Relaxed structures from a DFT study of the fcc Rh(111) / D022 Al3Ti(112) junction

They can include metastable forms and reference structures, such as a clean host or a free molecule. Learned potentials proposed many of the starting structures, and made any amorphous part.

The stack (45 Al, 65 Rh and 15 Ti atoms), relaxed in r2SCAN under constraints:
125
Lattice="7.2597 0 0 2.7558 11.2626 0 0 0 34" pbc="T T F"
Rh 3.021 0.559 6.5
Rh 0.441 1.426 6.5
Rh 5.12 2.292 6.5
Rh 2.54 3.158 6.5
Rh 7.219 4.025 6.5
Rh 4.639 4.891 6.5
Rh 2.059 5.757 6.5
Rh 6.738 6.624 6.5
Rh 4.158 7.49 6.5
Rh 8.838 8.356 6.5
Rh 6.257 9.223 6.5
Rh 3.677 10.089 6.5
Rh 8.357 10.956 6.5
Rh 1.481 0.274 8.691
Rh 6.16 1.14 8.691
Rh 3.58 2.007 8.691
Rh 1 2.873 8.691
Rh 5.679 3.74 8.691
Rh 3.099 4.606 8.691
Rh 7.779 5.472 8.691
Rh 5.198 6.339 8.691
Rh 2.618 7.205 8.691
Rh 7.298 8.071 8.691
Rh 4.717 8.938 8.691
Rh 9.397 9.804 8.691
Rh 6.817 10.67 8.691
Rh 2.042 1.724 10.849
Rh 1.565 4.325 10.844
Rh 6.242 5.182 10.843
Rh 7.867 9.521 10.844
Rh 5.277 10.387 10.85
Rh 4.625 0.855 10.856
Rh 6.72 2.583 10.857
Rh 4.143 3.452 10.864
Rh 3.675 6.049 10.856
Rh 8.34 6.922 10.85
Rh 5.756 7.792 10.851
Rh 3.182 8.641 10.857
Rh 9.964 11.254 10.854
Rh 3.075 0.585 13.044
Rh 2.59 3.189 13.034
Rh 7.281 4.037 13.018
Rh 2.169 5.776 13.031
Rh 6.778 6.641 13.013
Rh 6.343 9.251 13.022
Rh 3.75 10.076 13.03
Rh 8.444 10.971 13.044
Rh 0.507 1.435 13.057
Rh 5.172 2.293 13.074
Rh 4.695 4.877 13.066
Rh 4.232 7.498 13.074
Rh 8.883 8.361 13.054
Rh 7.871 5.515 15.102
Rh 1.515 0.24 15.208
Rh 9.457 9.761 15.241
Rh 6.914 10.733 15.225
Rh 3.562 2.013 15.312
Rh 1.043 2.887 15.291
Rh 5.793 3.709 15.301
Rh 5.265 6.275 15.28
Rh 2.661 7.252 15.32
Rh 7.278 8.077 15.312
Rh 6.217 1.111 15.366
Rh 3.165 4.634 15.424
Rh 4.83 8.926 15.352
Al 2.391 3.304 17.349
Ti 7.591 5.159 17.338
Ti 4.362 1.41 17.408
Al 6.954 2.458 17.377
Al 4.932 4.382 17.412
Al 3.104 6.189 17.437
Al 5.815 7.282 17.39
Al 8.47 8.093 17.379
Ti 3.713 9.022 17.405
Al 6.393 9.92 17.409
Al 9.065 10.89 17.362
Al 1.73 0.619 17.535
Al 3.385 0.374 19.723
Al 6.035 1.324 19.701
Ti 1.407 2.271 19.691
Al 4.063 3.187 19.679
Al 6.698 4.137 19.691
Al 2.108 5.067 19.66
Ti 4.76 6.031 19.665
Al 7.415 6.949 19.661
Al 2.803 7.894 19.715
Al 5.448 8.845 19.697
Ti 8.105 9.762 19.68
Al 3.472 10.706 19.707
Al 5.082 0.226 21.988
Al 0.474 1.169 21.981
Al 3.132 2.102 21.979
Ti 5.771 3.044 21.969
Al 1.153 3.986 21.976
Al 3.813 4.918 21.966
Al 6.47 5.857 21.969
Ti 1.851 6.789 21.958
Al 4.497 7.733 21.984
Al 7.155 8.669 21.973
Al 2.55 9.607 21.984
Ti 5.192 10.548 21.975
Ti 6.797 0.072 24.268
Al 2.184 1.009 24.271
Al 4.837 1.95 24.268
Al 7.49 2.89 24.266
Ti 2.876 3.827 24.268
Al 5.522 4.764 24.271
Al 8.175 5.704 24.268
Al 3.569 6.644 24.266
Ti 6.215 7.581 24.268
Al 8.861 8.518 24.271
Al 4.254 9.458 24.268
Al 6.907 10.398 24.266
Ti 3.901 0.86 26.557
Al 6.547 1.797 26.559
Al 1.94 2.737 26.557
Al 4.593 3.678 26.554
Ti 7.239 4.615 26.557
Al 2.626 5.551 26.559
Al 5.279 6.492 26.557
Al 7.931 7.432 26.554
Ti 3.318 8.369 26.557
Al 5.964 9.306 26.559
Al 8.617 10.246 26.557
Al 4.01 11.186 26.554

The stack (45 Al, 64 Rh and 15 Ti atoms), relaxed in r2SCAN under constraints:
124
Lattice="7.2597 0 0 2.7558 11.2626 0 0 0 34" pbc="T T F"
Rh 3.021 0.559 6.5
Rh 0.441 1.426 6.5
Rh 5.12 2.292 6.5
Rh 2.54 3.158 6.5
Rh 7.219 4.025 6.5
Rh 4.639 4.891 6.5
Rh 2.059 5.757 6.5
Rh 6.738 6.624 6.5
Rh 4.158 7.49 6.5
Rh 8.838 8.356 6.5
Rh 6.257 9.223 6.5
Rh 3.677 10.089 6.5
Rh 8.357 10.956 6.5
Rh 1.481 0.274 8.691
Rh 6.16 1.14 8.691
Rh 3.58 2.007 8.691
Rh 1 2.873 8.691
Rh 5.679 3.74 8.691
Rh 3.099 4.606 8.691
Rh 7.779 5.472 8.691
Rh 5.198 6.339 8.691
Rh 2.618 7.205 8.691
Rh 7.298 8.071 8.691
Rh 4.717 8.938 8.691
Rh 9.397 9.804 8.691
Rh 6.817 10.67 8.691
Rh 6.719 2.585 10.838
Rh 4.165 3.468 10.842
Rh 3.641 6.059 10.846
Rh 3.201 8.659 10.842
Rh 7.86 9.51 10.844
Rh 4.616 0.867 10.853
Rh 2.044 1.714 10.85
Rh 1.564 4.312 10.863
Rh 6.251 5.183 10.858
Rh 8.346 6.922 10.862
Rh 5.753 7.776 10.867
Rh 5.286 10.375 10.859
Rh 9.944 11.253 10.856
Rh 0.499 1.429 13.024
Rh 2.644 3.151 12.975
Rh 4.69 4.944 12.987
Rh 2.079 5.742 13.036
Rh 8.943 8.4 13.005
Rh 6.342 9.197 13.02
Rh 3.74 10.122 13.039
Rh 8.367 10.965 12.988
Rh 3.062 0.541 13.065
Rh 5.197 2.327 13.059
Rh 7.285 3.999 13.058
Rh 6.806 6.618 13.071
Rh 4.182 7.496 13.081
Rh 1.511 0.517 15.309
Rh 6.759 2.353 15.322
Rh 4.119 1.422 15.387
Rh 2.128 3.347 15.434
Rh 4.787 4.152 15.385
Rh 7.468 5.261 15.382
Rh 5.536 7.105 15.381
Rh 8.095 7.944 15.363
Rh 3.529 8.908 15.376
Rh 2.927 6.123 15.458
Rh 6.229 9.94 15.484
Rh 8.935 10.857 15.452
Al 7.134 0.844 17.337
Ti 2.439 1.731 17.304
Al 7.745 3.635 17.293
Al 3.165 4.522 17.348
Ti 5.724 5.455 17.279
Al 8.501 6.431 17.325
Al 6.502 8.303 17.339
Ti 9.075 9.193 17.271
Al 4.523 10.205 17.288
Al 7.268 11.208 17.343
Al 5.154 2.669 17.357
Al 3.894 7.432 17.354
Al 1.512 0.597 19.629
Al 4.166 1.564 19.637
Ti 6.817 2.477 19.614
Al 2.191 3.426 19.64
Al 4.849 4.352 19.641
Al 7.506 5.308 19.616
Ti 2.892 6.231 19.607
Al 5.534 7.172 19.634
Al 8.186 8.103 19.631
Al 3.582 9.074 19.619
Ti 6.234 9.988 19.589
Al 8.878 10.933 19.633
Al 3.214 0.448 21.916
Al 5.871 1.389 21.913
Al 1.266 2.323 21.916
Ti 3.907 3.263 21.906
Al 6.554 4.207 21.913
Al 1.948 5.144 21.91
Al 4.602 6.078 21.915
Ti 7.245 7.019 21.9
Al 2.631 7.96 21.912
Al 5.288 8.9 21.905
Al 7.942 9.832 21.911
Ti 3.325 10.772 21.899
Ti 4.932 0.297 24.202
Al 0.318 1.234 24.205
Al 2.971 2.174 24.202
Al 5.624 3.114 24.2
Ti 1.01 4.051 24.202
Al 3.657 4.988 24.205
Al 6.309 5.928 24.202
Al 1.703 6.868 24.2
Ti 4.349 7.805 24.202
Al 6.995 8.742 24.205
Al 2.388 9.682 24.202
Al 5.041 10.623 24.2
Al 6.648 0.148 26.488
Ti 2.035 1.085 26.491
Al 4.681 2.022 26.493
Al 7.334 2.962 26.491
Al 2.727 3.902 26.488
Ti 5.373 4.839 26.491
Al 8.019 5.776 26.493
Al 3.413 6.716 26.491
Al 6.066 7.656 26.488
Ti 8.712 8.593 26.491
Al 4.098 9.53 26.493
Al 6.751 10.47 26.491

The stack (45 Al, 65 Rh and 15 Ti atoms), relaxed in r2SCAN under constraints:
125
Lattice="7.2597 0 0 2.7558 11.2626 0 0 0 34" pbc="T T F"
Rh 3.021 0.559 6.5
Rh 0.441 1.426 6.5
Rh 5.12 2.292 6.5
Rh 2.54 3.158 6.5
Rh 7.219 4.025 6.5
Rh 4.639 4.891 6.5
Rh 2.059 5.757 6.5
Rh 6.738 6.624 6.5
Rh 4.158 7.49 6.5
Rh 8.838 8.356 6.5
Rh 6.257 9.223 6.5
Rh 3.677 10.089 6.5
Rh 8.357 10.956 6.5
Rh 1.481 0.274 8.691
Rh 6.16 1.14 8.691
Rh 3.58 2.007 8.691
Rh 1 2.873 8.691
Rh 5.679 3.74 8.691
Rh 3.099 4.606 8.691
Rh 7.779 5.472 8.691
Rh 5.198 6.339 8.691
Rh 2.618 7.205 8.691
Rh 7.298 8.071 8.691
Rh 4.717 8.938 8.691
Rh 9.397 9.804 8.691
Rh 6.817 10.67 8.691
Rh 4.63 0.858 10.845
Rh 2.039 1.723 10.849
Rh 1.561 4.325 10.848
Rh 8.344 6.925 10.842
Rh 5.761 7.782 10.842
Rh 7.858 9.522 10.85
Rh 6.727 2.591 10.854
Rh 4.142 3.454 10.857
Rh 6.237 5.182 10.855
Rh 3.663 6.052 10.864
Rh 3.194 8.649 10.856
Rh 5.274 10.392 10.851
Rh 9.96 11.241 10.857
Rh 3.109 0.588 13.021
Rh 0.512 1.411 13.029
Rh 5.209 2.309 13.045
Rh 2.587 3.183 13.045
Rh 2.114 5.789 13.036
Rh 6.793 6.63 13.01
Rh 8.948 8.378 13.031
Rh 6.294 9.244 13.01
Rh 7.288 4.036 13.054
Rh 4.686 4.894 13.073
Rh 4.214 7.478 13.068
Rh 3.749 10.096 13.076
Rh 8.403 10.962 13.054
Rh 7.381 8.102 15.069
Rh 6.217 1.101 15.246
Rh 3.674 2.072 15.212
Rh 1.016 2.833 15.22
Rh 1.604 0.261 15.336
Rh 3.067 4.604 15.317
Rh 7.834 5.495 15.289
Rh 5.314 6.304 15.309
Rh 4.788 8.876 15.3
Rh 9.433 9.849 15.324
Rh 6.807 10.675 15.331
Rh 5.736 3.717 15.354
Rh 2.69 7.242 15.426
Ti 7.194 7.817 17.327
Ti 0.54 0.41 17.397
Al 3.23 1.292 17.419
Al 5.915 2.28 17.365
Ti 3.961 4.065 17.401
Al 6.533 5.097 17.371
Al 1.962 5.935 17.352
Al 4.517 7.029 17.421
Al 2.695 8.832 17.437
Al 5.39 9.92 17.39
Al 8.052 10.746 17.375
Al 1.346 3.269 17.52
Al 2.283 0.228 19.694
Ti 4.943 1.145 19.677
Al 7.572 2.094 19.703
Al 2.982 3.022 19.719
Al 5.627 3.97 19.699
Ti 8.256 4.913 19.691
Al 3.651 5.833 19.68
Al 6.29 6.784 19.685
Al 8.959 7.712 19.66
Ti 4.35 8.676 19.666
Al 7.005 9.596 19.658
Al 9.653 10.539 19.711
Al 3.991 0.053 21.97
Al 6.647 0.991 21.98
Ti 2.029 1.932 21.97
Al 4.674 2.872 21.985
Al 7.325 3.814 21.979
Al 2.724 4.748 21.977
Ti 5.363 5.69 21.965
Al 8.004 6.632 21.973
Al 3.404 7.565 21.964
Al 6.061 8.503 21.966
Ti 8.702 9.435 21.956
Al 4.088 10.38 21.981
Al 1.091 0.842 24.265
Al 3.743 1.782 24.262
Ti 6.39 2.719 24.265
Al 1.776 3.656 24.267
Al 4.429 4.596 24.265
Al 7.082 5.536 24.262
Ti 2.468 6.473 24.265
Al 5.115 7.41 24.267
Al 7.767 8.35 24.265
Al 3.161 9.29 24.262
Ti 5.807 10.227 24.265
Al 8.453 11.164 24.267
Al 2.8 0.689 26.556
Al 5.453 1.629 26.554
Al 0.847 2.57 26.551
Ti 3.493 3.507 26.554
Al 6.139 4.443 26.556
Al 1.532 5.384 26.554
Al 4.185 6.324 26.551
Ti 6.831 7.261 26.554
Al 2.218 8.198 26.556
Al 4.871 9.138 26.554
Al 7.524 10.078 26.551
Ti 2.91 11.015 26.554

The stack (45 Al, 63 Rh and 15 Ti atoms), relaxed in r2SCAN under constraints:
123
Lattice="7.2597 0 0 2.7558 11.2626 0 0 0 34" pbc="T T F"
Rh 3.021 0.559 6.5
Rh 0.441 1.426 6.5
Rh 5.12 2.292 6.5
Rh 2.54 3.158 6.5
Rh 7.219 4.025 6.5
Rh 4.639 4.891 6.5
Rh 2.059 5.757 6.5
Rh 6.738 6.624 6.5
Rh 4.158 7.49 6.5
Rh 8.838 8.356 6.5
Rh 6.257 9.223 6.5
Rh 3.677 10.089 6.5
Rh 8.357 10.956 6.5
Rh 1.481 0.274 8.691
Rh 6.16 1.14 8.691
Rh 3.58 2.007 8.691
Rh 1 2.873 8.691
Rh 5.679 3.74 8.691
Rh 3.099 4.606 8.691
Rh 7.779 5.472 8.691
Rh 5.198 6.339 8.691
Rh 2.618 7.205 8.691
Rh 7.298 8.071 8.691
Rh 4.717 8.938 8.691
Rh 9.397 9.804 8.691
Rh 6.817 10.67 8.691
Rh 1.566 4.325 10.831
Rh 6.242 5.18 10.842
Rh 3.667 6.038 10.844
Rh 8.338 6.924 10.844
Rh 5.747 7.793 10.849
Rh 7.847 9.517 10.84
Rh 5.3 10.401 10.837
Rh 4.643 0.85 10.852
Rh 2.027 1.722 10.864
Rh 6.729 2.583 10.881
Rh 4.132 3.444 10.865
Rh 3.18 8.648 10.858
Rh 9.964 11.25 10.879
Rh 3.089 0.624 12.991
Rh 2.535 3.176 13.042
Rh 7.312 4.061 13.023
Rh 4.733 4.87 13.013
Rh 2.133 5.779 13.016
Rh 6.784 6.636 12.956
Rh 4.177 7.455 13.046
Rh 8.875 8.378 13.028
Rh 6.288 9.237 13.049
Rh 3.79 10.081 12.996
Rh 0.46 1.409 13.139
Rh 5.168 2.278 13.075
Rh 8.426 10.916 13.062
Rh 3.697 2.652 15.316
Rh 6.284 3.501 15.341
Rh 1.659 4.55 15.306
Rh 2.329 7.324 15.307
Rh 7.618 9.222 15.344
Rh 5.516 11.058 15.343
Rh 5.621 0.854 15.398
Rh 4.992 8.299 15.384
Rh 2.93 10.113 15.382
Rh 4.312 5.498 15.466
Rh 6.975 6.419 15.451
Al 1.859 2.836 17.03
Al 1.188 0.118 17.242
Ti 3.795 0.99 17.229
Al 6.512 2.009 17.344
Al 4.551 3.856 17.294
Ti 7.172 4.727 17.251
Al 2.596 5.74 17.29
Al 5.344 6.757 17.323
Al 7.956 7.658 17.308
Ti 3.274 8.531 17.262
Al 5.983 9.523 17.318
Al 8.605 10.481 17.295
Ti 0.958 1.798 19.481
Al 5.561 0.871 19.605
Al 3.594 2.731 19.567
Al 6.245 3.667 19.605
Al 1.656 4.607 19.559
Ti 4.299 5.546 19.559
Al 6.953 6.485 19.602
Al 2.334 7.415 19.596
Al 4.995 8.38 19.599
Ti 7.636 9.302 19.579
Al 3.025 10.249 19.586
Al 5.664 11.173 19.593
Al 7.277 0.712 21.853
Al 2.666 1.641 21.861
Ti 5.304 2.58 21.864
Al 7.953 3.522 21.864
Al 3.344 4.452 21.857
Al 6.002 5.392 21.872
Ti 8.648 6.329 21.859
Al 4.034 7.269 21.875
Al 6.691 8.212 21.873
Al 9.347 9.15 21.871
Ti 4.727 10.085 21.862
Al 7.37 11.03 21.874
Al 1.719 0.549 24.16
Al 4.372 1.489 24.157
Al 7.025 2.429 24.155
Ti 2.411 3.366 24.157
Al 5.057 4.303 24.16
Al 7.71 5.243 24.157
Al 3.104 6.183 24.155
Ti 5.75 7.12 24.157
Al 8.396 8.057 24.16
Al 3.789 8.997 24.157
Al 6.442 9.937 24.155
Ti 9.088 10.874 24.157
Ti 3.436 0.4 26.446
Al 6.082 1.336 26.449
Al 1.475 2.277 26.446
Al 4.128 3.217 26.444
Ti 6.774 4.154 26.446
Al 2.161 5.091 26.449
Al 4.813 6.031 26.446
Al 7.466 6.971 26.444
Ti 2.853 7.908 26.446
Al 5.499 8.845 26.449
Al 8.152 9.785 26.446
Al 3.545 10.725 26.444

One of the parted halves (65 Rh atoms), relaxed in r2SCAN with the first 26 atoms held:
65
Lattice="7.2597 0 0 2.7558 11.2626 0 0 0 34" pbc="T T F"
Rh 3.021 0.559 6.5
Rh 0.441 1.426 6.5
Rh 5.12 2.292 6.5
Rh 2.54 3.158 6.5
Rh 7.219 4.025 6.5
Rh 4.639 4.891 6.5
Rh 2.059 5.757 6.5
Rh 6.738 6.624 6.5
Rh 4.158 7.49 6.5
Rh 8.838 8.356 6.5
Rh 6.257 9.223 6.5
Rh 3.677 10.089 6.5
Rh 8.357 10.956 6.5
Rh 1.481 0.274 8.691
Rh 6.16 1.14 8.691
Rh 3.58 2.007 8.691
Rh 1 2.873 8.691
Rh 5.679 3.74 8.691
Rh 3.099 4.606 8.691
Rh 7.779 5.472 8.691
Rh 5.198 6.339 8.691
Rh 2.618 7.205 8.691
Rh 7.298 8.071 8.691
Rh 4.717 8.938 8.691
Rh 9.397 9.804 8.691
Rh 6.817 10.67 8.691
Rh 4.622 0.855 10.871
Rh 2.042 1.722 10.871
Rh 6.721 2.588 10.87
Rh 4.141 3.454 10.871
Rh 1.561 4.32 10.87
Rh 6.24 5.187 10.87
Rh 3.66 6.054 10.871
Rh 8.34 6.92 10.87
Rh 5.76 7.786 10.87
Rh 3.18 8.652 10.87
Rh 7.859 9.519 10.871
Rh 5.278 10.385 10.87
Rh 9.958 11.252 10.871
Rh 3.084 0.57 13.056
Rh 0.504 1.436 13.057
Rh 5.183 2.303 13.057
Rh 2.604 3.169 13.058
Rh 7.283 4.035 13.055
Rh 4.702 4.901 13.056
Rh 2.123 5.767 13.056
Rh 6.802 6.634 13.055
Rh 4.223 7.5 13.057
Rh 8.901 8.367 13.057
Rh 6.321 9.234 13.057
Rh 3.741 10.099 13.056
Rh 8.42 10.966 13.056
Rh 1.547 0.283 15.205
Rh 6.228 1.15 15.205
Rh 3.646 2.017 15.205
Rh 1.066 2.882 15.205
Rh 5.746 3.748 15.205
Rh 3.166 4.615 15.205
Rh 7.845 5.482 15.205
Rh 5.265 6.348 15.204
Rh 2.686 7.215 15.204
Rh 7.363 8.08 15.204
Rh 4.784 8.947 15.205
Rh 9.463 9.813 15.206
Rh 6.884 10.681 15.205

One of the parted halves (65 Rh atoms, net moment 12.1 μB), relaxed in r2SCAN with the first 26 atoms held:
65
Lattice="7.2597 0 0 2.7558 11.2626 0 0 0 34" pbc="T T F"
Rh 3.021 0.559 6.5
Rh 0.441 1.426 6.5
Rh 5.12 2.292 6.5
Rh 2.54 3.158 6.5
Rh 7.219 4.025 6.5
Rh 4.639 4.891 6.5
Rh 2.059 5.757 6.5
Rh 6.738 6.624 6.5
Rh 4.158 7.49 6.5
Rh 8.838 8.356 6.5
Rh 6.257 9.223 6.5
Rh 3.677 10.089 6.5
Rh 8.357 10.956 6.5
Rh 1.481 0.274 8.691
Rh 6.16 1.14 8.691
Rh 3.58 2.007 8.691
Rh 1 2.873 8.691
Rh 5.679 3.74 8.691
Rh 3.099 4.606 8.691
Rh 7.779 5.472 8.691
Rh 5.198 6.339 8.691
Rh 2.618 7.205 8.691
Rh 7.298 8.071 8.691
Rh 4.717 8.938 8.691
Rh 9.397 9.804 8.691
Rh 6.817 10.67 8.691
Rh 4.621 0.855 10.871
Rh 2.041 1.722 10.872
Rh 6.721 2.588 10.872
Rh 4.141 3.454 10.871
Rh 1.56 4.321 10.871
Rh 6.24 5.187 10.871
Rh 3.66 6.053 10.872
Rh 8.339 6.92 10.872
Rh 5.759 7.786 10.871
Rh 3.179 8.652 10.872
Rh 7.858 9.519 10.871
Rh 5.278 10.385 10.871
Rh 9.957 11.252 10.872
Rh 3.083 0.57 13.056
Rh 0.503 1.436 13.056
Rh 5.183 2.302 13.056
Rh 2.603 3.169 13.056
Rh 7.282 4.035 13.056
Rh 4.702 4.902 13.056
Rh 2.122 5.768 13.056
Rh 6.802 6.634 13.056
Rh 4.221 7.501 13.056
Rh 8.901 8.367 13.056
Rh 6.32 9.233 13.056
Rh 3.74 10.1 13.056
Rh 8.419 10.966 13.056
Rh 1.548 0.282 15.206
Rh 6.227 1.149 15.206
Rh 3.647 2.015 15.206
Rh 1.067 2.881 15.206
Rh 5.746 3.748 15.206
Rh 3.166 4.614 15.206
Rh 7.846 5.481 15.206
Rh 5.266 6.347 15.206
Rh 2.686 7.214 15.206
Rh 7.365 8.079 15.206
Rh 4.785 8.946 15.206
Rh 9.464 9.812 15.206
Rh 6.884 10.679 15.206

One of the parted halves (45 Al and 15 Ti atoms), relaxed in r2SCAN with the first 24 atoms held:
60
Lattice="7.2597 0 0 2.7558 11.2626 0 0 0 34" pbc="T T F"
Al 1.091 0.842 24.265
Al 3.743 1.782 24.262
Ti 6.39 2.719 24.265
Al 1.776 3.656 24.267
Al 4.429 4.596 24.265
Al 7.082 5.536 24.262
Ti 2.468 6.473 24.265
Al 5.115 7.41 24.267
Al 7.767 8.35 24.265
Al 3.161 9.29 24.262
Ti 5.807 10.227 24.265
Al 8.453 11.164 24.267
Al 2.8 0.689 26.556
Al 5.453 1.629 26.554
Al 0.847 2.57 26.551
Ti 3.493 3.507 26.554
Al 6.139 4.443 26.556
Al 1.532 5.384 26.554
Al 4.185 6.324 26.551
Ti 6.831 7.261 26.554
Al 2.218 8.198 26.556
Al 4.871 9.138 26.554
Al 7.524 10.078 26.551
Ti 2.91 11.015 26.554
Al 5.938 2.348 17.292
Al 2.015 6.099 17.291
Al 5.353 9.853 17.289
Al 3.204 1.364 17.405
Al 1.294 3.171 17.393
Al 6.543 5.12 17.404
Al 4.632 6.925 17.395
Al 2.622 8.873 17.403
Al 7.969 10.678 17.396
Ti 0.543 0.359 17.472
Ti 3.882 4.114 17.472
Ti 7.221 7.867 17.472
Al 2.27 0.215 19.666
Ti 4.929 1.157 19.653
Al 7.572 2.081 19.674
Al 2.947 3.011 19.712
Al 5.609 3.97 19.667
Ti 8.267 4.912 19.654
Al 3.65 5.836 19.674
Al 6.285 6.765 19.712
Al 8.947 7.724 19.667
Ti 4.346 8.666 19.654
Al 6.988 9.589 19.674
Al 9.623 10.518 19.712
Al 3.985 0.053 21.961
Al 6.642 0.995 21.973
Ti 2.024 1.929 21.98
Al 4.67 2.875 21.973
Al 7.324 3.807 21.961
Al 2.721 4.749 21.973
Ti 5.363 5.683 21.98
Al 8.008 6.629 21.973
Al 3.403 7.561 21.961
Al 6.06 8.503 21.973
Ti 8.701 9.438 21.98
Al 4.087 10.383 21.973

One of the parted halves (45 Al and 15 Ti atoms, net moment 0.8 μB), relaxed in r2SCAN with the first 24 atoms held:
60
Lattice="7.2597 0 0 2.7558 11.2626 0 0 0 34" pbc="T T F"
Al 1.091 0.842 24.265
Al 3.743 1.782 24.262
Ti 6.39 2.719 24.265
Al 1.776 3.656 24.267
Al 4.429 4.596 24.265
Al 7.082 5.536 24.262
Ti 2.468 6.473 24.265
Al 5.115 7.41 24.267
Al 7.767 8.35 24.265
Al 3.161 9.29 24.262
Ti 5.807 10.227 24.265
Al 8.453 11.164 24.267
Al 2.8 0.689 26.556
Al 5.453 1.629 26.554
Al 0.847 2.57 26.551
Ti 3.493 3.507 26.554
Al 6.139 4.443 26.556
Al 1.532 5.384 26.554
Al 4.185 6.324 26.551
Ti 6.831 7.261 26.554
Al 2.218 8.198 26.556
Al 4.871 9.138 26.554
Al 7.524 10.078 26.551
Ti 2.91 11.015 26.554
Al 5.944 2.352 17.298
Al 2.022 6.104 17.301
Al 5.359 9.856 17.301
Al 3.212 1.36 17.406
Al 1.298 3.164 17.396
Al 6.552 5.117 17.403
Al 4.636 6.92 17.395
Al 2.629 8.87 17.404
Al 7.972 10.671 17.4
Ti 0.548 0.359 17.469
Ti 3.885 4.114 17.47
Ti 7.225 7.868 17.47
Al 2.274 0.214 19.67
Ti 4.934 1.154 19.654
Al 7.575 2.08 19.678
Al 2.952 3.008 19.713
Al 5.613 3.969 19.669
Ti 8.272 4.908 19.655
Al 3.654 5.834 19.677
Al 6.29 6.762 19.712
Al 8.951 7.722 19.669
Ti 4.35 8.662 19.656
Al 6.991 9.587 19.679
Al 9.629 10.517 19.713
Al 3.987 0.052 21.962
Al 6.644 0.994 21.974
Ti 2.027 1.929 21.982
Al 4.672 2.874 21.974
Al 7.326 3.807 21.963
Al 2.723 4.747 21.974
Ti 5.365 5.683 21.981
Al 8.01 6.628 21.974
Al 3.403 7.56 21.962
Al 6.061 8.501 21.974
Ti 8.704 9.437 21.981
Al 4.09 10.382 21.975
